Relaxed structures from a DFT study of Mo on Si's site at the Si core of the basal 90° Shockley partial in SiC (P63mc)

They can include metastable forms and reference structures, such as a clean host or a free molecule. Learned potentials proposed many of the starting structures, and made any amorphous part.

The defect in the perfect supercell (C448MoSi447, charge +2), relaxed in r2SCAN:
896
Lattice="18.6574 -20.1532 -1.5388 18.6574 20.1532 1.5388 0 0 12.3107" pbc="T T T"
Si 17.741 -17.616 0.043
C 17.768 -15.74 0.001
Si 15.982 -15.108 0.001
Si 21.33 -15.108 0.007
C 15.992 -13.228 0
C 21.323 -13.228 0
Si 14.212 -12.593 0.001
Si 19.547 -12.592 0.001
Si 24.879 -12.593 0.001
C 14.216 -10.702 0
C 19.545 -10.703 0
C 24.876 -10.701 0.001
Si 10.662 -10.077 0
Si 15.992 -10.075 0.001
Si 21.323 -10.075 0
Si 26.653 -10.077 0.001
C 10.662 -8.189 0
C 15.992 -8.189 0
C 21.322 -8.189 0
C 26.652 -8.189 0.001
Si 7.111 -7.561 0
Si 12.439 -7.557 0
Si 17.769 -7.556 0
Si 23.098 -7.557 0.001
Si 28.428 -7.56 0
C 7.11 -5.664 0
C 12.439 -5.663 0
C 17.769 -5.663 0
C 23.098 -5.663 0.001
C 28.429 -5.664 0
Si 5.338 -5.046 -0.001
Si 10.664 -5.04 0
Si 15.993 -5.038 0
Si 21.321 -5.038 0.001
Si 26.65 -5.041 0.001
Si 31.977 -5.046 0
C 5.335 -3.152 0
C 10.663 -3.151 0
C 15.992 -3.151 0
C 21.321 -3.151 0
C 26.651 -3.152 0
C 31.981 -3.152 0
Si 3.569 -2.53 -0.001
Si 8.891 -2.52 0
Si 14.217 -2.519 0.001
Si 19.544 -2.519 0.001
Si 24.872 -2.52 0
Si 30.197 -2.523 0
C 3.564 -0.629 0
C 8.888 -0.625 0
C 14.216 -0.625 0
C 19.545 -0.624 0
C 24.874 -0.625 0
C 30.202 -0.626 0
C 35.449 -0.648 0
Si 5.357 0.002 0
Si 10.668 -0.001 0
Si 15.993 -0.001 0
Si 21.321 -0.001 0
Si 26.647 -0.001 0
Si 31.966 0.002 0
C 18.658 -18.264 1.546
Si 20.442 -17.626 1.548
C 15.102 -15.738 1.54
C 20.435 -15.741 1.54
Si 18.661 -15.107 1.546
C 13.326 -13.227 1.539
C 18.657 -13.228 1.539
C 23.988 -13.227 1.539
Si 16.879 -12.592 1.54
Si 22.214 -12.592 1.54
C 11.55 -10.701 1.539
C 16.881 -10.702 1.539
C 22.21 -10.702 1.539
Si 13.326 -10.076 1.539
Si 18.657 -10.075 1.539
Si 23.988 -10.076 1.54
C 7.998 -8.189 1.539
C 13.327 -8.189 1.539
C 18.657 -8.189 1.539
C 23.987 -8.189 1.539
C 29.317 -8.19 1.539
Si 9.775 -7.559 1.539
Si 15.104 -7.557 1.539
Si 20.434 -7.556 1.539
Si 25.763 -7.558 1.539
C 9.774 -5.663 1.539
C 15.104 -5.663 1.539
C 20.434 -5.663 1.539
C 25.763 -5.664 1.539
C 31.094 -5.664 1.539
Si 8.001 -5.042 1.539
Si 13.328 -5.039 1.539
Si 18.657 -5.038 1.539
Si 23.985 -5.039 1.539
Si 29.314 -5.042 1.539
C 7.999 -3.151 1.539
C 13.328 -3.151 1.539
C 18.657 -3.151 1.539
C 23.986 -3.151 1.539
C 29.316 -3.152 1.539
Si 6.229 -2.523 1.54
Si 11.553 -2.519 1.539
Si 16.881 -2.519 1.539
Si 22.208 -2.519 1.539
Si 27.535 -2.521 1.54
Si 32.857 -2.527 1.541
C 6.225 -0.626 1.54
C 11.552 -0.625 1.539
C 16.88 -0.624 1.539
C 22.21 -0.625 1.539
C 27.538 -0.626 1.539
C 32.856 -0.628 1.543
Si 2.734 0.015 1.55
Si 8.008 0 1.54
Si 13.33 -0.001 1.539
Si 18.657 -0.001 1.539
Si 23.985 -0.001 1.539
Si 29.309 -0.001 1.539
C 2.673 1.888 1.543
C 7.999 1.888 1.54
C 13.328 1.888 1.539
C 18.657 1.888 1.539
C 23.986 1.888 1.539
C 29.316 1.887 1.539
C 34.641 1.889 1.542
Si 4.465 2.528 1.543
Si 9.78 2.52 1.539
Si 15.105 2.519 1.539
Si 20.433 2.518 1.539
Si 25.761 2.519 1.539
Si 31.085 2.522 1.54
C 4.445 4.415 1.54
C 9.774 4.414 1.539
C 15.104 4.414 1.539
C 20.434 4.414 1.539
C 25.764 4.413 1.539
C 31.094 4.413 1.539
Si 8.001 5.04 1.54
Si 13.328 5.037 1.539
Si 18.657 5.036 1.539
Si 23.986 5.037 1.539
Si 29.313 5.039 1.539
C 7.996 6.926 1.539
C 13.326 6.926 1.539
C 18.657 6.926 1.539
C 23.988 6.926 1.539
C 29.319 6.926 1.539
Si 11.55 7.557 1.539
Si 16.88 7.554 1.539
Si 22.211 7.555 1.539
Si 27.54 7.557 1.539
C 11.549 9.452 1.539
C 16.88 9.452 1.539
C 22.212 9.452 1.539
C 27.543 9.451 1.539
Si 13.325 10.072 1.539
Si 18.657 10.07 1.539
Si 23.99 10.072 1.538
C 13.325 11.963 1.539
C 18.658 11.964 1.538
C 23.99 11.964 1.538
Si 15.1 12.588 1.539
Si 20.436 12.586 1.538
C 15.102 14.488 1.538
C 20.436 14.491 1.538
Si 18.658 15.092 1.538
C 18.658 17.021 1.538
Si 16.852 17.576 1.538
Mo 18.656 20.094 1.539
C 0.934 -0.648 1.614
Si 34.602 0.015 1.587
Si 17.76 -17.623 3.09
C 17.768 -15.738 3.079
Si 15.988 -15.108 3.08
Si 21.328 -15.11 3.081
C 15.992 -13.226 3.078
C 21.323 -13.228 3.078
Si 14.212 -12.592 3.078
Si 19.547 -12.592 3.079
Si 24.879 -12.593 3.079
C 14.215 -10.701 3.078
C 19.545 -10.702 3.078
C 24.876 -10.701 3.078
Si 10.662 -10.077 3.078
Si 15.991 -10.075 3.078
Si 21.323 -10.075 3.078
Si 26.653 -10.077 3.078
C 10.662 -8.189 3.078
C 15.992 -8.189 3.078
C 21.322 -8.189 3.078
C 26.652 -8.189 3.078
Si 7.111 -7.561 3.078
Si 12.439 -7.557 3.078
Si 17.769 -7.556 3.078
Si 23.099 -7.557 3.078
Si 28.428 -7.56 3.078
C 7.11 -5.664 3.077
C 12.439 -5.663 3.078
C 17.769 -5.663 3.078
C 23.098 -5.663 3.078
C 28.429 -5.664 3.078
Si 5.337 -5.045 3.079
Si 10.664 -5.04 3.078
Si 15.993 -5.038 3.078
Si 21.321 -5.038 3.078
Si 26.65 -5.041 3.078
Si 31.978 -5.046 3.078
C 5.336 -3.152 3.078
C 10.663 -3.151 3.078
C 15.992 -3.151 3.078
C 21.321 -3.151 3.078
C 26.651 -3.152 3.078
C 31.981 -3.153 3.079
Si 3.568 -2.528 3.085
Si 8.891 -2.521 3.078
Si 14.217 -2.519 3.078
Si 19.544 -2.519 3.078
Si 24.872 -2.52 3.078
Si 30.198 -2.523 3.079
C 3.567 -0.628 3.087
C 8.888 -0.625 3.078
C 14.216 -0.625 3.078
C 19.545 -0.624 3.078
C 24.874 -0.625 3.078
C 30.2 -0.627 3.079
C 35.534 -0.629 3.083
Si 5.353 0.002 3.082
Si 10.668 -0.001 3.078
Si 15.993 -0.001 3.078
Si 21.321 -0.001 3.078
Si 26.647 -0.001 3.078
Si 31.965 0.001 3.088
Si 37.293 0.015 3.135
C 5.336 1.888 3.08
C 10.663 1.888 3.078
C 15.992 1.888 3.078
C 21.322 1.888 3.078
C 26.651 1.887 3.078
C 31.979 1.887 3.079
Si 7.119 2.522 3.079
Si 12.442 2.519 3.078
Si 17.769 2.519 3.078
Si 23.097 2.519 3.078
Si 28.423 2.52 3.078
Si 33.744 2.529 3.09
C 7.109 4.414 3.078
C 12.439 4.414 3.078
C 17.769 4.414 3.078
C 23.099 4.414 3.078
C 28.429 4.413 3.078
Si 5.337 5.042 3.081
Si 10.664 5.038 3.078
Si 15.993 5.036 3.078
Si 21.322 5.036 3.078
Si 26.65 5.037 3.078
Si 31.976 5.042 3.079
C 10.661 6.926 3.078
C 15.992 6.926 3.078
C 21.323 6.926 3.078
C 26.653 6.926 3.078
Si 8.886 7.558 3.078
Si 14.215 7.555 3.078
Si 19.546 7.554 3.078
Si 24.876 7.556 3.077
Si 30.204 7.559 3.078
C 8.883 9.452 3.078
C 14.214 9.452 3.078
C 19.546 9.452 3.078
C 24.877 9.451 3.077
Si 10.66 10.074 3.078
Si 15.991 10.07 3.078
Si 21.324 10.071 3.078
Si 26.654 10.074 3.077
C 15.991 11.964 3.078
C 21.324 11.964 3.077
Si 12.435 12.591 3.078
Si 17.768 12.586 3.078
Si 23.104 12.589 3.077
C 17.768 14.491 3.077
C 23.103 14.489 3.077
Si 15.985 15.097 3.08
Si 21.331 15.097 3.079
C 15.986 16.999 3.083
C 21.333 16.999 3.079
Si 19.562 17.576 3.1
Si 18.651 -20.15 4.616
C 18.658 -18.265 4.617
Si 20.438 -17.628 4.617
C 15.102 -15.739 4.617
C 20.434 -15.74 4.617
Si 18.659 -15.108 4.617
C 13.326 -13.227 4.617
C 18.657 -13.226 4.617
C 23.988 -13.227 4.617
Si 16.879 -12.591 4.617
Si 22.214 -12.592 4.617
C 11.55 -10.701 4.617
C 16.88 -10.701 4.617
C 22.21 -10.702 4.617
Si 13.326 -10.075 4.617
Si 18.657 -10.074 4.617
Si 23.988 -10.076 4.617
C 7.997 -8.19 4.616
C 13.327 -8.189 4.617
C 18.657 -8.189 4.617
C 23.987 -8.189 4.617
C 29.317 -8.19 4.617
Si 9.775 -7.559 4.617
Si 15.104 -7.556 4.617
Si 20.434 -7.556 4.617
Si 25.763 -7.558 4.617
C 9.774 -5.664 4.617
C 15.104 -5.663 4.617
C 20.434 -5.663 4.617
C 25.763 -5.664 4.617
C 31.094 -5.665 4.617
Si 8.001 -5.042 4.617
Si 13.328 -5.039 4.617
Si 18.657 -5.038 4.617
Si 23.985 -5.039 4.617
Si 29.314 -5.042 4.617
C 7.999 -3.152 4.616
C 13.328 -3.151 4.617
C 18.657 -3.151 4.617
C 23.986 -3.151 4.617
C 29.316 -3.152 4.617
Si 6.229 -2.523 4.618
Si 11.553 -2.52 4.617
Si 16.881 -2.519 4.617
Si 22.208 -2.519 4.617
Si 27.536 -2.521 4.617
Si 32.865 -2.524 4.618
C 0.894 -0.629 4.626
C 6.225 -0.626 4.619
C 11.552 -0.625 4.617
C 16.88 -0.624 4.617
C 22.21 -0.625 4.617
C 27.538 -0.626 4.617
C 32.867 -0.626 4.618
Si 2.676 0.003 4.623
Si 8.007 0 4.618
Si 13.33 -0.001 4.617
Si 18.657 -0.001 4.617
Si 23.984 -0.001 4.617
Si 29.308 -0.001 4.618
Si 34.633 0.002 4.629
C 2.668 1.887 4.617
C 7.999 1.887 4.617
C 13.328 1.888 4.617
C 18.657 1.888 4.617
C 23.986 1.888 4.617
C 29.315 1.887 4.617
C 34.646 1.888 4.618
Si 4.451 2.523 4.619
Si 9.779 2.52 4.617
Si 15.105 2.519 4.617
Si 20.433 2.518 4.617
Si 25.761 2.519 4.617
Si 31.085 2.522 4.619
C 4.443 4.413 4.617
C 9.774 4.414 4.617
C 15.104 4.414 4.617
C 20.434 4.414 4.617
C 25.764 4.413 4.617
C 31.094 4.414 4.617
Si 8.001 5.04 4.617
Si 13.328 5.037 4.617
Si 18.657 5.036 4.617
Si 23.986 5.037 4.616
Si 29.314 5.039 4.617
C 7.996 6.926 4.617
C 13.326 6.926 4.617
C 18.657 6.926 4.617
C 23.988 6.926 4.616
C 29.319 6.926 4.617
Si 11.55 7.557 4.617
Si 16.88 7.554 4.617
Si 22.211 7.555 4.616
Si 27.54 7.557 4.617
C 11.549 9.452 4.617
C 16.88 9.452 4.617
C 22.212 9.452 4.616
C 27.543 9.451 4.616
Si 13.325 10.072 4.617
Si 18.657 10.07 4.617
Si 23.989 10.072 4.616
C 13.325 11.963 4.617
C 18.657 11.964 4.616
C 23.99 11.964 4.616
Si 15.1 12.588 4.617
Si 20.436 12.587 4.617
C 15.101 14.488 4.618
C 20.435 14.489 4.617
Si 18.658 15.096 4.621
C 18.655 16.999 4.622
Si 16.874 17.623 4.623
Si 17.76 -17.623 6.144
C 17.768 -15.738 6.155
Si 15.988 -15.108 6.154
Si 21.328 -15.11 6.153
C 15.992 -13.226 6.156
C 21.323 -13.228 6.156
Si 14.212 -12.592 6.155
Si 19.547 -12.592 6.155
Si 24.879 -12.593 6.156
C 14.215 -10.701 6.156
C 19.545 -10.702 6.156
C 24.875 -10.701 6.156
Si 10.662 -10.077 6.156
Si 15.991 -10.075 6.156
Si 21.323 -10.075 6.156
Si 26.653 -10.077 6.156
C 10.662 -8.189 6.156
C 15.992 -8.189 6.156
C 21.322 -8.189 6.156
C 26.652 -8.189 6.156
Si 7.111 -7.561 6.155
Si 12.439 -7.557 6.156
Si 17.769 -7.556 6.156
Si 23.099 -7.557 6.156
Si 28.427 -7.56 6.155
C 7.109 -5.664 6.155
C 12.439 -5.663 6.156
C 17.769 -5.663 6.156
C 23.098 -5.663 6.156
C 28.429 -5.664 6.156
Si 5.336 -5.044 6.155
Si 10.664 -5.04 6.155
Si 15.993 -5.038 6.156
Si 21.321 -5.038 6.156
Si 26.65 -5.041 6.156
Si 31.979 -5.045 6.155
C 5.334 -3.152 6.155
C 10.664 -3.151 6.155
C 15.992 -3.151 6.156
C 21.321 -3.151 6.156
C 26.651 -3.152 6.156
C 31.982 -3.153 6.155
Si 3.564 -2.524 6.155
Si 8.891 -2.521 6.155
Si 14.217 -2.519 6.156
Si 19.544 -2.519 6.156
Si 24.872 -2.52 6.156
Si 30.2 -2.522 6.155
C 3.559 -0.627 6.155
C 8.888 -0.625 6.156
C 14.216 -0.625 6.156
C 19.545 -0.624 6.156
C 24.874 -0.625 6.156
C 30.203 -0.626 6.155
C 35.537 -0.627 6.155
Si 5.341 0 6.156
Si 10.668 -0.001 6.156
Si 15.993 -0.001 6.156
Si 21.321 -0.001 6.156
Si 26.647 -0.001 6.156
Si 31.971 0 6.156
C 5.333 1.887 6.156
C 10.664 1.888 6.156
C 15.992 1.888 6.156
C 21.322 1.888 6.156
C 26.651 1.887 6.155
C 31.98 1.887 6.156
Si 7.115 2.521 6.156
Si 12.442 2.519 6.156
Si 17.769 2.519 6.156
Si 23.097 2.519 6.155
Si 28.423 2.52 6.155
Si 33.749 2.525 6.155
C 7.109 4.414 6.156
C 12.439 4.414 6.156
C 17.769 4.414 6.155
C 23.099 4.414 6.155
C 28.429 4.413 6.155
Si 5.336 5.041 6.156
Si 10.664 5.038 6.156
Si 15.993 5.036 6.155
Si 21.322 5.036 6.155
Si 26.65 5.038 6.155
Si 31.978 5.042 6.156
C 10.661 6.926 6.156
C 15.992 6.926 6.155
C 21.323 6.926 6.155
C 26.653 6.926 6.155
Si 8.886 7.558 6.156
Si 14.215 7.555 6.156
Si 19.546 7.554 6.155
Si 24.876 7.556 6.155
Si 30.205 7.559 6.156
C 8.883 9.452 6.156
C 14.214 9.451 6.155
C 19.546 9.452 6.155
C 24.877 9.451 6.155
Si 10.66 10.074 6.155
Si 15.991 10.071 6.155
Si 21.323 10.071 6.155
Si 26.654 10.074 6.155
C 15.991 11.963 6.155
C 21.324 11.964 6.155
Si 12.435 12.591 6.156
Si 17.767 12.587 6.156
Si 23.102 12.59 6.155
C 17.767 14.488 6.156
C 23.101 14.489 6.155
Si 15.988 15.106 6.157
Si 21.328 15.106 6.157
C 15.99 17 6.156
C 21.325 17.002 6.155
Si 19.552 17.624 6.162
C 18.658 -18.265 7.688
Si 20.442 -17.626 7.685
C 15.102 -15.738 7.694
C 20.435 -15.741 7.694
Si 18.661 -15.108 7.689
C 13.326 -13.227 7.694
C 18.657 -13.228 7.695
C 23.988 -13.227 7.695
Si 16.879 -12.592 7.694
Si 22.214 -12.592 7.693
C 11.55 -10.702 7.694
C 16.881 -10.702 7.695
C 22.21 -10.702 7.695
Si 13.326 -10.076 7.694
Si 18.657 -10.075 7.694
Si 23.988 -10.076 7.695
C 7.997 -8.19 7.694
C 13.327 -8.189 7.695
C 18.657 -8.189 7.695
C 23.987 -8.189 7.695
C 29.317 -8.19 7.694
Si 9.775 -7.559 7.694
Si 15.104 -7.557 7.695
Si 20.434 -7.556 7.695
Si 25.763 -7.558 7.695
C 9.774 -5.664 7.694
C 15.104 -5.663 7.695
C 20.434 -5.663 7.695
C 25.763 -5.664 7.695
C 31.094 -5.665 7.694
Si 8.001 -5.042 7.694
Si 13.328 -5.039 7.695
Si 18.657 -5.038 7.695
Si 23.985 -5.039 7.695
Si 29.314 -5.042 7.694
C 7.999 -3.152 7.694
C 13.328 -3.151 7.695
C 18.657 -3.151 7.695
C 23.986 -3.151 7.695
C 29.316 -3.152 7.694
Si 6.229 -2.523 7.692
Si 11.553 -2.52 7.694
Si 16.881 -2.519 7.695
Si 22.208 -2.519 7.695
Si 27.536 -2.521 7.694
Si 32.865 -2.524 7.692
C 0.894 -0.629 7.684
C 6.225 -0.626 7.692
C 11.552 -0.625 7.694
C 16.88 -0.624 7.695
C 22.21 -0.625 7.695
C 27.538 -0.626 7.694
C 32.867 -0.626 7.693
Si 2.676 0.003 7.687
Si 8.007 0 7.694
Si 13.33 -0.001 7.694
Si 18.657 -0.001 7.695
Si 23.984 -0.001 7.694
Si 29.308 -0.001 7.693
Si 34.634 0.002 7.682
C 2.668 1.887 7.694
C 7.999 1.887 7.694
C 13.328 1.888 7.694
C 18.657 1.888 7.694
C 23.986 1.888 7.694
C 29.315 1.887 7.694
C 34.646 1.888 7.693
Si 4.451 2.523 7.693
Si 9.779 2.52 7.694
Si 15.105 2.519 7.694
Si 20.433 2.518 7.694
Si 25.761 2.519 7.694
Si 31.085 2.522 7.692
C 4.443 4.413 7.695
C 9.774 4.414 7.695
C 15.104 4.414 7.694
C 20.434 4.414 7.694
C 25.764 4.413 7.694
C 31.094 4.414 7.694
Si 8.001 5.04 7.694
Si 13.328 5.037 7.694
Si 18.657 5.036 7.694
Si 23.986 5.037 7.694
Si 29.314 5.039 7.694
C 7.996 6.926 7.694
C 13.326 6.926 7.694
C 18.657 6.926 7.694
C 23.988 6.926 7.694
C 29.319 6.926 7.694
Si 11.55 7.557 7.694
Si 16.88 7.554 7.694
Si 22.211 7.555 7.694
Si 27.54 7.557 7.694
C 11.549 9.451 7.694
C 16.88 9.451 7.694
C 22.212 9.452 7.694
C 27.543 9.451 7.694
Si 13.325 10.072 7.694
Si 18.657 10.07 7.694
Si 23.989 10.072 7.694
C 13.325 11.963 7.694
C 18.658 11.963 7.694
C 23.989 11.964 7.694
Si 15.101 12.589 7.694
Si 20.436 12.589 7.694
C 15.102 14.488 7.694
C 20.435 14.489 7.694
Si 18.659 15.104 7.694
C 18.657 17 7.693
Si 16.878 17.627 7.694
Si 17.742 -17.616 9.19
C 17.768 -15.741 9.233
Si 15.982 -15.109 9.233
Si 21.33 -15.109 9.227
C 15.993 -13.228 9.233
C 21.323 -13.228 9.234
Si 14.212 -12.593 9.233
Si 19.547 -12.592 9.233
Si 24.879 -12.593 9.233
C 14.216 -10.702 9.233
C 19.545 -10.703 9.234
C 24.876 -10.701 9.234
Si 10.662 -10.077 9.233
Si 15.992 -10.075 9.233
Si 21.323 -10.075 9.233
Si 26.653 -10.077 9.233
C 10.662 -8.189 9.233
C 15.992 -8.189 9.233
C 21.322 -8.19 9.234
C 26.652 -8.189 9.233
Si 7.111 -7.561 9.233
Si 12.439 -7.557 9.233
Si 17.769 -7.556 9.233
Si 23.098 -7.557 9.234
Si 28.428 -7.56 9.233
C 7.11 -5.664 9.233
C 12.439 -5.663 9.233
C 17.769 -5.663 9.233
C 23.098 -5.663 9.234
C 28.429 -5.664 9.233
Si 5.337 -5.045 9.231
Si 10.664 -5.04 9.233
Si 15.993 -5.038 9.234
Si 21.321 -5.038 9.233
Si 26.65 -5.041 9.234
Si 31.978 -5.046 9.231
C 5.336 -3.153 9.232
C 10.663 -3.151 9.233
C 15.992 -3.151 9.234
C 21.321 -3.151 9.233
C 26.651 -3.152 9.233
C 31.981 -3.153 9.231
Si 3.568 -2.528 9.225
Si 8.891 -2.521 9.232
Si 14.217 -2.519 9.234
Si 19.544 -2.519 9.233
Si 24.872 -2.52 9.233
Si 30.198 -2.523 9.232
C 3.567 -0.628 9.223
C 8.888 -0.625 9.233
C 14.216 -0.625 9.233
C 19.545 -0.624 9.233
C 24.874 -0.625 9.233
C 30.201 -0.627 9.232
C 35.534 -0.629 9.228
Si 5.353 0.002 9.229
Si 10.668 -0.001 9.233
Si 15.993 -0.001 9.233
Si 21.321 -0.001 9.233
Si 26.647 -0.001 9.233
Si 31.965 0.001 9.223
Si 37.294 0.014 9.176
C 5.336 1.887 9.232
C 10.663 1.888 9.233
C 15.992 1.888 9.233
C 21.322 1.888 9.233
C 26.651 1.887 9.233
C 31.979 1.887 9.232
Si 7.119 2.522 9.232
Si 12.442 2.519 9.233
Si 17.769 2.519 9.233
Si 23.097 2.519 9.233
Si 28.423 2.52 9.233
Si 33.744 2.529 9.221
C 7.109 4.414 9.233
C 12.439 4.414 9.233
C 17.769 4.414 9.233
C 23.099 4.414 9.233
C 28.429 4.413 9.233
Si 5.337 5.042 9.231
Si 10.664 5.038 9.233
Si 15.993 5.036 9.233
Si 21.322 5.036 9.233
Si 26.65 5.037 9.233
Si 31.976 5.042 9.232
C 10.661 6.926 9.233
C 15.992 6.926 9.233
C 21.323 6.926 9.233
C 26.653 6.926 9.233
Si 8.886 7.558 9.233
Si 14.215 7.555 9.233
Si 19.546 7.554 9.233
Si 24.876 7.556 9.233
Si 30.204 7.559 9.233
C 8.883 9.452 9.233
C 14.214 9.451 9.233
C 19.546 9.452 9.233
C 24.877 9.451 9.232
Si 10.66 10.074 9.233
Si 15.991 10.071 9.233
Si 21.324 10.071 9.232
Si 26.654 10.074 9.233
C 15.991 11.963 9.233
C 21.324 11.964 9.232
Si 12.435 12.591 9.233
Si 17.767 12.587 9.232
Si 23.102 12.59 9.232
C 17.767 14.488 9.231
C 23.101 14.489 9.232
Si 15.988 15.106 9.231
Si 21.328 15.106 9.231
C 15.99 17 9.231
C 21.325 17.001 9.232
Si 19.552 17.624 9.225
C 0.934 -0.648 10.696
Si 34.602 0.015 10.723
C 18.657 -18.249 10.772
Si 20.488 -17.617 10.772
C 15.102 -15.741 10.772
C 20.435 -15.741 10.772
Si 18.658 -15.109 10.772
C 13.327 -13.228 10.772
C 18.657 -13.231 10.772
C 23.988 -13.227 10.772
Si 16.879 -12.592 10.772
Si 22.214 -12.592 10.772
C 11.551 -10.702 10.772
C 16.881 -10.703 10.772
C 22.211 -10.702 10.772
Si 13.326 -10.076 10.772
Si 18.657 -10.075 10.772
Si 23.988 -10.076 10.773
C 7.998 -8.19 10.772
C 13.327 -8.189 10.772
C 18.657 -8.19 10.772
C 23.987 -8.189 10.773
C 29.317 -8.19 10.772
Si 9.775 -7.559 10.772
Si 15.104 -7.557 10.772
Si 20.434 -7.556 10.772
Si 25.763 -7.558 10.772
C 9.774 -5.663 10.772
C 15.104 -5.663 10.772
C 20.433 -5.663 10.772
C 25.763 -5.664 10.772
C 31.094 -5.664 10.771
Si 8.001 -5.042 10.771
Si 13.328 -5.039 10.772
Si 18.657 -5.038 10.772
Si 23.985 -5.039 10.772
Si 29.314 -5.042 10.772
C 7.999 -3.151 10.772
C 13.328 -3.151 10.772
C 18.657 -3.151 10.772
C 23.986 -3.151 10.772
C 29.316 -3.152 10.772
Si 6.229 -2.523 10.77
Si 11.553 -2.519 10.772
Si 16.881 -2.519 10.772
Si 22.208 -2.519 10.772
Si 27.535 -2.521 10.772
Si 32.857 -2.528 10.768
C 6.225 -0.626 10.771
C 11.552 -0.625 10.772
C 16.88 -0.624 10.772
C 22.21 -0.625 10.772
C 27.538 -0.626 10.772
C 32.857 -0.628 10.768
Si 2.733 0.015 10.759
Si 8.008 0 10.772
Si 13.33 -0.001 10.772
Si 18.657 -0.001 10.772
Si 23.984 -0.001 10.772
Si 29.309 -0.001 10.771
C 2.673 1.889 10.768
C 7.999 1.888 10.772
C 13.328 1.888 10.772
C 18.657 1.888 10.772
C 23.986 1.888 10.772
C 29.316 1.887 10.772
C 34.641 1.888 10.769
Si 4.465 2.528 10.769
Si 9.78 2.52 10.772
Si 15.105 2.519 10.772
Si 20.433 2.518 10.772
Si 25.761 2.519 10.772
Si 31.085 2.522 10.771
C 4.444 4.415 10.772
C 9.774 4.414 10.772
C 15.104 4.414 10.772
C 20.434 4.414 10.772
C 25.764 4.413 10.772
C 31.094 4.413 10.772
Si 8.001 5.04 10.772
Si 13.328 5.037 10.772
Si 18.657 5.036 10.772
Si 23.986 5.037 10.772
Si 29.313 5.039 10.772
C 7.996 6.926 10.772
C 13.326 6.926 10.772
C 18.657 6.926 10.772
C 23.988 6.926 10.771
C 29.319 6.926 10.772
Si 11.55 7.557 10.772
Si 16.88 7.554 10.772
Si 22.211 7.555 10.771
Si 27.54 7.557 10.772
C 11.549 9.451 10.772
C 16.88 9.452 10.772
C 22.212 9.452 10.771
C 27.543 9.451 10.772
Si 13.325 10.072 10.772
Si 18.657 10.07 10.771
Si 23.989 10.072 10.771
C 13.325 11.963 10.772
C 18.657 11.964 10.771
C 23.99 11.963 10.771
Si 15.1 12.588 10.771
Si 20.436 12.587 10.77
C 15.101 14.488 10.77
C 20.435 14.488 10.771
Si 18.658 15.096 10.766
C 18.655 16.998 10.764
Si 16.874 17.623 10.764
C 5.336 1.888 12.311
C 10.663 1.888 12.311
C 15.992 1.888 12.311
C 21.322 1.888 12.311
C 26.651 1.887 12.311
C 31.98 1.886 12.311
Si 7.12 2.523 12.311
Si 12.442 2.519 12.311
Si 17.769 2.519 12.311
Si 23.097 2.519 12.311
Si 28.423 2.52 12.311
Si 33.744 2.527 12.311
C 7.109 4.414 12.311
C 12.438 4.414 12.311
C 17.769 4.414 12.311
C 23.099 4.414 12.311
C 28.429 4.413 12.311
Si 5.338 5.044 12.311
Si 10.664 5.038 12.311
Si 15.993 5.036 12.311
Si 21.322 5.036 12.311
Si 26.65 5.037 12.311
Si 31.975 5.042 12.311
C 10.661 6.926 12.311
C 15.992 6.926 12.311
C 21.323 6.926 12.31
C 26.653 6.926 12.311
Si 8.886 7.558 12.311
Si 14.215 7.555 12.311
Si 19.546 7.554 12.311
Si 24.876 7.556 12.31
Si 30.204 7.559 12.311
C 8.883 9.452 12.311
C 14.214 9.452 12.311
C 19.546 9.452 12.31
C 24.877 9.451 12.31
Si 10.66 10.074 12.311
Si 15.991 10.07 12.31
Si 21.324 10.071 12.31
Si 26.654 10.074 12.31
C 15.991 11.964 12.31
C 21.324 11.964 12.31
Si 12.435 12.591 12.31
Si 17.768 12.585 12.31
Si 23.104 12.589 12.31
C 17.768 14.491 12.31
C 23.103 14.488 12.31
Si 15.985 15.096 12.307
Si 21.331 15.097 12.307
C 15.986 16.999 12.304
C 21.333 16.998 12.309
Si 19.562 17.576 12.286
